Relaxed structures from a DFT study of Cu at the Σ7 (0001) twist grain boundary in hcp Ru

They can include metastable forms and reference structures, such as a clean host or a free molecule. Learned potentials proposed many of the starting structures, and made any amorphous part.

A slab (1 Cu and 251 Ru atoms), relaxed in r2SCAN with the first 42 atoms held:
252
Lattice="12.3917 0 0 -6.1959 10.7316 0 0 0 36.44" pbc="T T F"
Ru -0.404 1.616 17.037
Ru 4.999 2.562 17.022
Ru 7.678 3.186 17.038
Ru 5.791 5.193 17.037
Ru -1.197 6.139 17.022
Ru 1.482 6.764 17.038
Ru -0.404 8.771 17.037
Ru 4.999 9.717 17.022
Ru -4.714 10.341 17.038
Ru 4.094 0.047 17.108
Ru 6.776 0.592 17.065
Ru 9.41 1.075 17.054
Ru 2.312 2.092 17.068
Ru 10.29 3.625 17.108
Ru 0.58 4.17 17.065
Ru 3.214 4.652 17.054
Ru 8.508 5.67 17.068
Ru 4.094 7.202 17.108
Ru 6.776 7.747 17.065
Ru -2.982 8.229 17.054
Ru 2.312 9.247 17.068
Ru 2.089 3.521 19.33
Ru 8.285 7.098 19.33
Ru 2.089 10.676 19.33
Ru 5.636 0.456 19.384
Ru 2.968 0.955 19.371
Ru 0.403 1.478 19.4
Ru 10.098 1.994 19.373
Ru 7.394 2.418 19.402
Ru 4.719 3.048 19.416
Ru -0.56 4.034 19.384
Ru 9.164 4.532 19.371
Ru 6.599 5.055 19.4
Ru 3.901 5.571 19.373
Ru 1.198 5.995 19.402
Ru -1.477 6.625 19.416
Ru 5.636 7.611 19.384
Ru 2.968 8.11 19.371
Ru 0.403 8.633 19.4
Ru -2.294 9.148 19.373
Ru -4.998 9.573 19.402
Ru 4.719 10.202 19.416
Ru 8.225 0.061 6.5
Ru 10.879 0.571 6.504
Ru 1.144 1.085 6.503
Ru 3.799 1.595 6.502
Ru 6.457 2.104 6.504
Ru 9.109 2.615 6.502
Ru -0.624 3.126 6.502
Ru 2.029 3.638 6.5
Ru 4.684 4.148 6.504
Ru 7.34 4.662 6.503
Ru -2.396 5.172 6.502
Ru 0.261 5.681 6.503
Ru 2.913 6.192 6.502
Ru 5.572 6.703 6.502
Ru -4.167 7.215 6.5
Ru -1.512 7.725 6.504
Ru 1.144 8.239 6.503
Ru 3.8 8.75 6.502
Ru 6.457 9.258 6.504
Ru -3.283 9.769 6.502
Ru -0.624 10.28 6.502
Ru 4.096 0.061 8.549
Ru 6.75 0.573 8.547
Ru 9.407 1.085 8.546
Ru -0.33 1.595 8.545
Ru 2.326 2.105 8.547
Ru 4.981 2.617 8.544
Ru 7.637 3.128 8.545
Ru -2.1 3.638 8.549
Ru 0.554 4.15 8.547
Ru 3.211 4.662 8.546
Ru 5.866 5.172 8.545
Ru 8.522 5.682 8.547
Ru -1.215 6.194 8.544
Ru 1.441 6.705 8.545
Ru 4.096 7.216 8.549
Ru 6.75 7.727 8.547
Ru -2.985 8.239 8.546
Ru -0.33 8.749 8.545
Ru 2.326 9.26 8.547
Ru 4.981 9.771 8.544
Ru -4.755 10.282 8.545
Ru 8.226 0.061 10.673
Ru 10.881 0.574 10.686
Ru 1.146 1.083 10.684
Ru 3.799 1.594 10.679
Ru 6.455 2.105 10.685
Ru 9.112 2.616 10.68
Ru -0.626 3.129 10.679
Ru 2.03 3.639 10.673
Ru 4.685 4.151 10.686
Ru 7.341 4.66 10.684
Ru -2.397 5.171 10.679
Ru 0.259 5.682 10.685
Ru 2.916 6.194 10.68
Ru 5.57 6.706 10.679
Ru -4.166 7.216 10.673
Ru -1.511 7.728 10.686
Ru 1.146 8.238 10.684
Ru 3.799 8.748 10.679
Ru 6.455 9.259 10.685
Ru -3.28 9.771 10.68
Ru -0.626 10.283 10.679
Ru 4.097 0.061 12.846
Ru 6.753 0.573 12.835
Ru 9.404 1.085 12.837
Ru -0.337 1.596 12.832
Ru 2.327 2.106 12.836
Ru 4.985 2.613 12.83
Ru 7.638 3.136 12.832
Ru -2.099 3.638 12.846
Ru 0.557 4.151 12.835
Ru 3.208 4.662 12.837
Ru 5.859 5.173 12.832
Ru 8.523 5.683 12.836
Ru -1.211 6.19 12.83
Ru 1.442 6.714 12.832
Ru 4.097 7.215 12.846
Ru 6.753 7.728 12.835
Ru -2.988 8.239 12.837
Ru -0.337 8.751 12.832
Ru 2.327 9.26 12.836
Ru 4.985 9.767 12.83
Ru -4.753 10.291 12.832
Ru 8.225 0.058 14.925
Ru 2.029 3.635 14.925
Ru 8.224 7.212 14.925
Ru 10.87 0.561 14.966
Ru 1.135 1.103 14.961
Ru 3.793 1.587 14.961
Ru 6.476 2.105 14.962
Ru 9.116 2.617 14.968
Ru -0.622 3.14 14.962
Ru 4.674 4.138 14.966
Ru 7.33 4.68 14.961
Ru -2.403 5.164 14.961
Ru 0.28 5.682 14.961
Ru 2.92 6.194 14.969
Ru 5.574 6.717 14.962
Ru -1.521 7.715 14.966
Ru 1.134 8.257 14.961
Ru 3.793 8.741 14.961
Ru 6.476 9.26 14.961
Ru -3.276 9.771 14.969
Ru -0.622 10.294 14.961
Ru 1.523 0.432 21.478
Ru 11.258 0.979 21.476
Ru 8.605 1.469 21.477
Ru 5.921 1.979 21.471
Ru 3.271 2.493 21.48
Ru 0.629 3.009 21.467
Ru 10.358 3.516 21.511
Ru 7.72 4.009 21.48
Ru 5.062 4.555 21.477
Ru 2.41 5.046 21.474
Ru -0.273 5.557 21.481
Ru -2.924 6.068 21.475
Ru 6.826 6.586 21.469
Ru 4.162 7.093 21.513
Ru 1.523 7.586 21.476
Ru -1.133 8.133 21.474
Ru -3.786 8.622 21.476
Ru 5.921 9.134 21.472
Ru 3.271 9.645 21.478
Ru 0.629 10.162 21.472
Ru -2.032 10.67 21.513
Ru 5.642 0.445 23.602
Ru 2.989 0.961 23.602
Ru 0.342 1.468 23.605
Ru 10.069 1.983 23.604
Ru 7.412 2.486 23.607
Ru 4.756 3.011 23.608
Ru 2.102 3.518 23.602
Ru -0.554 4.024 23.601
Ru 9.185 4.538 23.613
Ru 6.537 5.046 23.606
Ru 3.875 5.56 23.604
Ru 1.215 6.063 23.605
Ru -1.439 6.588 23.607
Ru -4.093 7.093 23.591
Ru 5.643 7.601 23.601
Ru 2.989 8.116 23.601
Ru 0.34 8.623 23.618
Ru -2.322 9.138 23.604
Ru -4.981 9.641 23.606
Ru 4.756 10.164 23.607
Ru 2.103 10.671 23.593
Ru 1.512 0.453 25.754
Ru 11.249 0.961 25.757
Ru 8.594 1.472 25.76
Ru 5.938 1.982 25.752
Ru 3.28 2.496 25.763
Ru 0.625 3.004 25.757
Ru -2.028 3.512 25.764
Ru 7.71 4.029 25.759
Ru 5.05 4.538 25.753
Ru 2.4 5.05 25.759
Ru -0.258 5.56 25.756
Ru -2.914 6.075 25.757
Ru 6.825 6.582 25.757
Ru 4.167 7.094 25.769
Ru 1.515 7.603 25.752
Ru -1.147 8.116 25.753
Ru -3.799 8.624 25.763
Ru 5.938 9.136 25.753
Ru 3.279 9.648 25.759
Ru 0.627 10.159 25.763
Ru -2.028 10.669 25.766
Ru 5.645 0.451 27.893
Ru 2.993 0.96 27.89
Ru 0.333 1.468 27.895
Ru 10.069 1.976 27.896
Ru 7.413 2.495 27.894
Ru 4.759 3.004 27.895
Ru 2.099 3.518 27.89
Ru -0.549 4.049 27.863
Ru 9.188 4.541 27.89
Ru 6.525 5.046 27.891
Ru 3.879 5.562 27.895
Ru 1.197 6.063 27.865
Ru -1.419 6.569 27.867
Ru -4.097 7.094 27.892
Ru 5.655 7.603 27.889
Ru 2.991 8.118 27.894
Ru 0.333 8.621 27.893
Ru -2.328 9.139 27.896
Ru -4.982 9.658 27.89
Ru 4.752 10.151 27.891
Ru 2.102 10.676 27.889
Ru 1.509 0.478 29.936
Ru 11.26 0.956 29.932
Ru 8.606 1.501 29.938
Ru 5.936 1.984 29.936
Ru 3.279 2.504 29.939
Ru 0.622 2.981 29.931
Ru 10.353 3.495 29.932
Ru 7.721 4.026 29.938
Ru 5.027 4.539 29.936
Ru 2.423 5.055 29.93
Ru -2.934 6.085 29.93
Ru 6.848 6.574 29.937
Ru 4.169 7.106 29.935
Ru 1.536 7.613 29.93
Ru -1.157 8.138 29.93
Ru -3.809 8.626 29.933
Ru 5.937 9.137 29.936
Ru 3.263 9.629 29.937
Ru 0.618 10.15 29.94
Ru -2.014 10.649 29.939
Cu -0.257 5.56 30.032

A slab (1 Cu and 251 Ru atoms), relaxed in r2SCAN with the first 42 atoms held:
252
Lattice="12.3917 0 0 -6.1959 10.7316 0 0 0 36.44" pbc="T T F"
Ru -0.404 1.616 17.037
Ru 4.999 2.562 17.022
Ru 7.678 3.186 17.038
Ru 5.791 5.193 17.037
Ru -1.197 6.139 17.022
Ru 1.482 6.764 17.038
Ru -0.404 8.771 17.037
Ru 4.999 9.717 17.022
Ru -4.714 10.341 17.038
Ru 4.094 0.047 17.108
Ru 6.776 0.592 17.065
Ru 9.41 1.075 17.054
Ru 2.312 2.092 17.068
Ru 10.29 3.625 17.108
Ru 0.58 4.17 17.065
Ru 3.214 4.652 17.054
Ru 8.508 5.67 17.068
Ru 4.094 7.202 17.108
Ru 6.776 7.747 17.065
Ru -2.982 8.229 17.054
Ru 2.312 9.247 17.068
Ru 2.089 3.521 19.33
Ru 8.285 7.098 19.33
Ru 2.089 10.676 19.33
Ru 5.636 0.456 19.384
Ru 2.968 0.955 19.371
Ru 0.403 1.478 19.4
Ru 10.098 1.994 19.373
Ru 7.394 2.418 19.402
Ru 4.719 3.048 19.416
Ru -0.56 4.034 19.384
Ru 9.164 4.532 19.371
Ru 6.599 5.055 19.4
Ru 3.901 5.571 19.373
Ru 1.198 5.995 19.402
Ru -1.477 6.625 19.416
Ru 5.636 7.611 19.384
Ru 2.968 8.11 19.371
Ru 0.403 8.633 19.4
Ru -2.294 9.148 19.373
Ru -4.998 9.573 19.402
Ru 4.719 10.202 19.416
Ru 8.225 0.06 6.5
Ru 10.88 0.57 6.503
Ru 1.145 1.084 6.503
Ru 3.8 1.594 6.502
Ru 6.457 2.103 6.503
Ru 9.11 2.614 6.502
Ru -0.623 3.125 6.502
Ru 2.03 3.637 6.5
Ru 4.684 4.147 6.503
Ru 7.341 4.661 6.503
Ru -2.396 5.172 6.502
Ru 0.261 5.68 6.503
Ru 2.914 6.191 6.502
Ru 5.573 6.702 6.502
Ru 8.226 7.214 6.5
Ru -1.512 7.724 6.503
Ru 1.145 8.238 6.503
Ru 3.8 8.749 6.502
Ru 6.457 9.257 6.503
Ru -3.282 9.768 6.502
Ru -0.623 10.28 6.502
Ru 4.096 0.06 8.549
Ru 6.751 0.572 8.547
Ru 9.407 1.084 8.546
Ru -0.33 1.594 8.545
Ru 2.326 2.104 8.547
Ru 4.981 2.616 8.544
Ru 7.637 3.127 8.545
Ru -2.1 3.638 8.549
Ru 0.555 4.149 8.547
Ru 3.212 4.661 8.546
Ru 5.866 5.171 8.545
Ru 8.522 5.682 8.547
Ru -1.215 6.193 8.544
Ru 1.441 6.704 8.545
Ru 4.096 7.215 8.548
Ru 6.751 7.726 8.547
Ru -2.984 8.238 8.546
Ru -0.33 8.748 8.545
Ru 2.326 9.259 8.547
Ru 4.981 9.771 8.544
Ru -4.755 10.281 8.545
Ru 8.226 0.061 10.673
Ru 10.881 0.573 10.686
Ru 1.146 1.083 10.684
Ru 3.799 1.593 10.679
Ru 6.455 2.104 10.685
Ru 9.112 2.616 10.68
Ru -0.626 3.128 10.679
Ru 2.03 3.638 10.673
Ru 4.685 4.15 10.686
Ru 7.342 4.66 10.684
Ru -2.397 5.17 10.679
Ru 0.26 5.681 10.685
Ru 2.916 6.193 10.68
Ru 5.57 6.705 10.679
Ru -4.166 7.215 10.673
Ru -1.511 7.727 10.686
Ru 1.146 8.237 10.684
Ru 3.799 8.747 10.679
Ru 6.456 9.258 10.685
Ru -3.28 9.77 10.68
Ru -0.626 10.282 10.679
Ru 4.097 0.061 12.846
Ru 6.753 0.573 12.834
Ru 9.404 1.085 12.837
Ru -0.337 1.596 12.832
Ru 2.327 2.106 12.836
Ru 4.985 2.612 12.83
Ru 7.638 3.136 12.832
Ru -2.099 3.638 12.846
Ru 0.557 4.15 12.834
Ru 3.208 4.662 12.836
Ru 5.859 5.173 12.832
Ru 8.523 5.683 12.836
Ru -1.211 6.189 12.83
Ru 1.443 6.713 12.832
Ru 4.097 7.215 12.846
Ru 6.753 7.727 12.834
Ru -2.988 8.239 12.837
Ru -0.337 8.75 12.832
Ru 2.327 9.26 12.836
Ru 4.985 9.767 12.83
Ru -4.753 10.29 12.832
Ru 8.224 0.058 14.925
Ru 2.029 3.635 14.925
Ru 8.224 7.212 14.926
Ru 10.87 0.56 14.966
Ru 1.135 1.103 14.961
Ru 3.792 1.587 14.961
Ru 6.476 2.105 14.961
Ru 9.116 2.616 14.968
Ru -0.622 3.14 14.962
Ru 4.675 4.138 14.966
Ru 7.33 4.68 14.961
Ru -2.403 5.164 14.961
Ru 0.28 5.682 14.961
Ru 2.92 6.193 14.969
Ru 5.574 6.717 14.962
Ru -1.521 7.715 14.966
Ru 1.135 8.257 14.961
Ru 3.793 8.741 14.96
Ru 6.476 9.259 14.961
Ru -3.275 9.771 14.969
Ru -0.622 10.294 14.961
Ru 1.521 0.431 21.486
Ru 11.259 0.978 21.476
Ru 8.604 1.467 21.477
Ru 5.921 1.98 21.471
Ru 3.271 2.492 21.477
Ru 0.63 3.009 21.469
Ru 10.359 3.517 21.512
Ru 7.718 4.009 21.478
Ru 5.063 4.555 21.485
Ru 2.409 5.045 21.476
Ru -0.275 5.559 21.48
Ru -2.924 6.069 21.478
Ru 6.825 6.586 21.47
Ru 4.163 7.094 21.512
Ru 1.522 7.585 21.476
Ru -1.134 8.133 21.477
Ru -3.787 8.623 21.477
Ru 5.921 9.134 21.472
Ru 3.271 9.647 21.478
Ru 0.63 10.164 21.47
Ru -2.034 10.671 21.512
Ru 5.644 0.447 23.601
Ru 2.991 0.961 23.602
Ru 0.335 1.47 23.606
Ru 10.069 1.982 23.603
Ru 7.41 2.488 23.605
Ru 4.757 3.006 23.608
Ru 2.102 3.517 23.605
Ru -0.556 4.022 23.601
Ru 9.185 4.539 23.601
Ru 6.536 5.046 23.61
Ru 3.873 5.564 23.603
Ru 1.218 6.068 23.606
Ru -1.44 6.588 23.612
Ru -4.094 7.094 23.593
Ru 5.642 7.601 23.601
Ru 2.987 8.117 23.602
Ru 0.34 8.623 23.605
Ru -2.323 9.138 23.603
Ru -4.982 9.641 23.61
Ru 4.757 10.164 23.607
Ru 2.102 10.672 23.593
Ru 3.275 2.5 25.73
Ru 0.634 3.008 25.729
Ru 2.395 5.041 25.73
Ru 1.51 0.452 25.756
Ru 11.245 0.963 25.752
Ru 8.588 1.474 25.765
Ru 5.938 1.98 25.751
Ru 10.363 3.512 25.765
Ru 7.711 4.029 25.758
Ru 5.052 4.537 25.755
Ru -0.257 5.561 25.753
Ru -2.915 6.072 25.759
Ru 6.823 6.583 25.758
Ru 4.163 7.097 25.764
Ru 1.515 7.607 25.754
Ru -1.147 8.119 25.756
Ru -3.799 8.626 25.76
Ru 5.937 9.134 25.755
Ru 3.284 9.651 25.765
Ru 0.627 10.156 25.764
Ru -2.025 10.673 25.764
Cu 2.102 3.517 27.849
Ru 5.644 0.452 27.896
Ru 2.984 0.961 27.887
Ru 0.331 1.474 27.89
Ru 10.07 1.983 27.895
Ru 7.395 2.499 27.896
Ru 4.758 3.004 27.89
Ru -0.551 4.031 27.889
Ru 9.203 4.532 27.892
Ru 6.532 5.051 27.894
Ru 3.875 5.558 27.887
Ru 1.218 6.072 27.89
Ru -1.441 6.585 27.894
Ru -4.094 7.094 27.888
Ru 5.628 7.591 27.893
Ru 2.986 8.115 27.895
Ru 0.338 8.609 27.896
Ru -2.326 9.158 27.892
Ru -4.979 9.645 27.893
Ru 4.771 10.174 27.897
Ru 2.102 10.671 27.894
Ru 1.508 0.439 29.919
Ru 11.257 0.981 29.943
Ru 8.576 1.474 29.937
Ru 5.917 1.983 29.943
Ru 3.285 2.491 29.939
Ru 0.62 3.004 29.94
Ru -2.007 3.506 29.944
Ru 7.719 4.038 29.937
Ru 5.065 4.543 29.919
Ru 2.4 5.058 29.94
Ru -0.268 5.572 29.918
Ru -2.916 6.077 29.938
Ru 6.827 6.584 29.939
Ru 4.146 7.08 29.943
Ru 1.524 7.589 29.944
Ru -1.157 8.122 29.937
Ru -3.801 8.624 29.939
Ru 5.94 9.124 29.937
Ru 3.29 9.665 29.937
Ru 0.636 10.147 29.937
Ru -2.031 10.697 29.943

A slab (1 Cu and 252 Ru atoms), relaxed in r2SCAN with the first 42 atoms held:
253
Lattice="12.3917 0 0 -6.1959 10.7316 0 0 0 36.44" pbc="T T F"
Ru -0.404 1.616 17.037
Ru 4.999 2.562 17.022
Ru 7.678 3.186 17.038
Ru 5.791 5.193 17.037
Ru -1.197 6.139 17.022
Ru 1.482 6.764 17.038
Ru -0.404 8.771 17.037
Ru 4.999 9.717 17.022
Ru -4.714 10.341 17.038
Ru 4.094 0.047 17.108
Ru 6.776 0.592 17.065
Ru 9.41 1.075 17.054
Ru 2.312 2.092 17.068
Ru 10.29 3.625 17.108
Ru 0.58 4.17 17.065
Ru 3.214 4.652 17.054
Ru 8.508 5.67 17.068
Ru 4.094 7.202 17.108
Ru 6.776 7.747 17.065
Ru -2.982 8.229 17.054
Ru 2.312 9.247 17.068
Ru 2.089 3.521 19.33
Ru 8.285 7.098 19.33
Ru 2.089 10.676 19.33
Ru 5.636 0.456 19.384
Ru 2.968 0.955 19.371
Ru 0.403 1.478 19.4
Ru 10.098 1.994 19.373
Ru 7.394 2.418 19.402
Ru 4.719 3.048 19.416
Ru -0.56 4.034 19.384
Ru 9.164 4.532 19.371
Ru 6.599 5.055 19.4
Ru 3.901 5.571 19.373
Ru 1.198 5.995 19.402
Ru -1.477 6.625 19.416
Ru 5.636 7.611 19.384
Ru 2.968 8.11 19.371
Ru 0.403 8.633 19.4
Ru -2.294 9.148 19.373
Ru -4.998 9.573 19.402
Ru 4.719 10.202 19.416
Cu 7.633 3.127 4.567
Ru 8.225 0.058 6.495
Ru 10.879 0.572 6.504
Ru 1.143 1.083 6.503
Ru 3.802 1.595 6.504
Ru 6.431 2.082 6.498
Ru 9.142 2.605 6.495
Ru -0.626 3.125 6.503
Ru 2.03 3.637 6.497
Ru 4.683 4.147 6.498
Ru 7.335 4.694 6.496
Ru -2.396 5.172 6.496
Ru 0.264 5.681 6.501
Ru 2.911 6.195 6.499
Ru 5.574 6.702 6.503
Ru 8.224 7.213 6.502
Ru -1.513 7.725 6.5
Ru 1.143 8.236 6.5
Ru 3.8 8.751 6.499
Ru 6.459 9.258 6.504
Ru -3.283 9.771 6.502
Ru -0.623 10.282 6.503
Ru -0.329 1.594 8.546
Ru 2.325 2.105 8.547
Ru 7.637 3.128 8.536
Ru 0.558 4.151 8.545
Ru 3.212 4.662 8.54
Ru -1.215 6.194 8.538
Ru 1.441 6.705 8.541
Ru 4.094 7.218 8.547
Ru 6.75 7.729 8.548
Ru -2.984 8.24 8.546
Ru -0.331 8.746 8.544
Ru 2.325 9.26 8.541
Ru 4.981 9.77 8.544
Ru -4.755 10.282 8.545
Ru 4.095 0.06 8.55
Ru 6.75 0.566 8.553
Ru 9.41 1.078 8.553
Ru 4.974 2.618 8.551
Ru -2.094 3.641 8.555
Ru 5.86 5.176 8.551
Ru 8.526 5.688 8.554
Ru 8.225 0.062 10.674
Ru 10.881 0.574 10.686
Ru 1.146 1.083 10.685
Ru 3.799 1.593 10.679
Ru 6.455 2.105 10.676
Ru 9.112 2.616 10.671
Ru -0.625 3.128 10.678
Ru 2.031 3.639 10.674
Ru 4.684 4.151 10.687
Ru 7.341 4.66 10.675
Ru -2.396 5.171 10.68
Ru 0.259 5.682 10.686
Ru 2.916 6.193 10.681
Ru 5.569 6.707 10.678
Ru -4.167 7.216 10.672
Ru -1.511 7.726 10.688
Ru 1.146 8.237 10.684
Ru 3.798 8.749 10.68
Ru 6.455 9.259 10.687
Ru -3.28 9.77 10.681
Ru -0.627 10.282 10.678
Ru 4.097 0.061 12.846
Ru 6.752 0.575 12.835
Ru 9.403 1.086 12.837
Ru -0.337 1.596 12.833
Ru 2.327 2.106 12.837
Ru 4.986 2.613 12.831
Ru 7.638 3.136 12.829
Ru -2.1 3.638 12.846
Ru 0.557 4.151 12.835
Ru 3.208 4.662 12.837
Ru 5.86 5.173 12.832
Ru 8.522 5.681 12.837
Ru -1.211 6.19 12.831
Ru 1.442 6.714 12.833
Ru 4.096 7.215 12.847
Ru 6.753 7.727 12.835
Ru -2.987 8.239 12.838
Ru -0.337 8.75 12.833
Ru 2.327 9.26 12.837
Ru 4.985 9.767 12.832
Ru -4.753 10.291 12.833
Ru 8.224 0.058 14.926
Ru 2.028 3.635 14.926
Ru 8.224 7.212 14.925
Ru 10.871 0.561 14.965
Ru 1.135 1.102 14.961
Ru 3.793 1.586 14.96
Ru 6.476 2.105 14.961
Ru 9.116 2.616 14.969
Ru -0.622 3.14 14.961
Ru 4.674 4.138 14.966
Ru 7.33 4.68 14.961
Ru -2.403 5.164 14.961
Ru 0.28 5.682 14.961
Ru 2.92 6.194 14.969
Ru 5.574 6.718 14.961
Ru -1.521 7.715 14.966
Ru 1.135 8.257 14.961
Ru 3.793 8.741 14.961
Ru 6.476 9.26 14.961
Ru -3.276 9.771 14.969
Ru -0.623 10.294 14.961
Ru 1.523 0.431 21.477
Ru 11.258 0.979 21.477
Ru 8.605 1.468 21.477
Ru 5.921 1.979 21.472
Ru 3.272 2.491 21.478
Ru 0.629 3.009 21.47
Ru 10.359 3.516 21.513
Ru 7.719 4.008 21.478
Ru 5.062 4.556 21.477
Ru 2.409 5.045 21.477
Ru -0.275 5.556 21.472
Ru -2.924 6.069 21.478
Ru 6.825 6.586 21.47
Ru 4.163 7.093 21.513
Ru 1.523 7.585 21.477
Ru -1.134 8.133 21.477
Ru -3.787 8.623 21.477
Ru 5.921 9.133 21.472
Ru 3.271 9.646 21.478
Ru 0.629 10.164 21.47
Ru -2.033 10.671 21.513
Ru 5.642 0.447 23.602
Ru 2.988 0.961 23.603
Ru 0.341 1.469 23.607
Ru 10.07 1.983 23.604
Ru 7.411 2.486 23.607
Ru 4.756 3.01 23.608
Ru 2.102 3.517 23.593
Ru -0.553 4.024 23.602
Ru 9.184 4.538 23.603
Ru 6.536 5.046 23.607
Ru 3.874 5.561 23.604
Ru 1.215 6.064 23.607
Ru -1.44 6.587 23.608
Ru -4.094 7.094 23.593
Ru 5.642 7.601 23.602
Ru 2.988 8.116 23.602
Ru 0.341 8.623 23.607
Ru -2.322 9.138 23.604
Ru -4.981 9.641 23.607
Ru 4.756 10.164 23.608
Ru 2.102 10.671 23.593
Ru 1.512 0.451 25.756
Ru 11.248 0.961 25.755
Ru 8.593 1.471 25.761
Ru 5.938 1.982 25.753
Ru 3.281 2.494 25.76
Ru 0.627 3.006 25.759
Ru -2.029 3.516 25.767
Ru 7.708 4.028 25.756
Ru 5.052 4.539 25.755
Ru 2.397 5.048 25.761
Ru -0.258 5.559 25.753
Ru -2.915 6.071 25.76
Ru 6.823 6.584 25.759
Ru 4.167 7.093 25.767
Ru 1.512 7.606 25.756
Ru -1.144 8.116 25.755
Ru -3.799 8.626 25.761
Ru 5.938 9.137 25.753
Ru 3.281 9.648 25.76
Ru 0.627 10.161 25.759
Ru -2.029 10.671 25.767
Ru 5.645 0.45 27.891
Ru 2.988 0.962 27.89
Ru 0.333 1.472 27.892
Ru 10.069 1.982 27.891
Ru 7.414 2.494 27.892
Ru 4.758 3.005 27.893
Ru 2.103 3.516 27.889
Ru -0.551 4.027 27.891
Ru 9.184 4.539 27.89
Ru 6.529 5.049 27.892
Ru 3.873 5.559 27.891
Ru 1.218 6.071 27.892
Ru -1.437 6.582 27.893
Ru -4.093 7.093 27.889
Ru 5.645 7.604 27.891
Ru 2.988 8.116 27.89
Ru 0.333 8.627 27.892
Ru -2.323 9.136 27.891
Ru -4.978 9.648 27.892
Ru 4.758 10.159 27.893
Ru 2.103 10.671 27.889
Ru 1.514 0.45 29.936
Ru 11.249 0.964 29.936
Ru 8.594 1.475 29.938
Ru 5.936 1.983 29.936
Ru 3.283 2.494 29.937
Ru 0.626 3.006 29.938
Ru -2.029 3.517 29.939
Ru 7.71 4.027 29.936
Ru 5.053 4.541 29.936
Ru 2.398 5.052 29.938
Ru -0.26 5.56 29.936
Ru -2.912 6.071 29.937
Ru 6.822 6.583 29.938
Ru 4.167 7.094 29.939
Ru 1.514 7.604 29.936
Ru -1.143 8.118 29.936
Ru -3.798 8.63 29.938
Ru 5.936 9.138 29.936
Ru 3.284 9.649 29.937
Ru 0.626 10.16 29.938
Ru -2.029 10.671 29.939
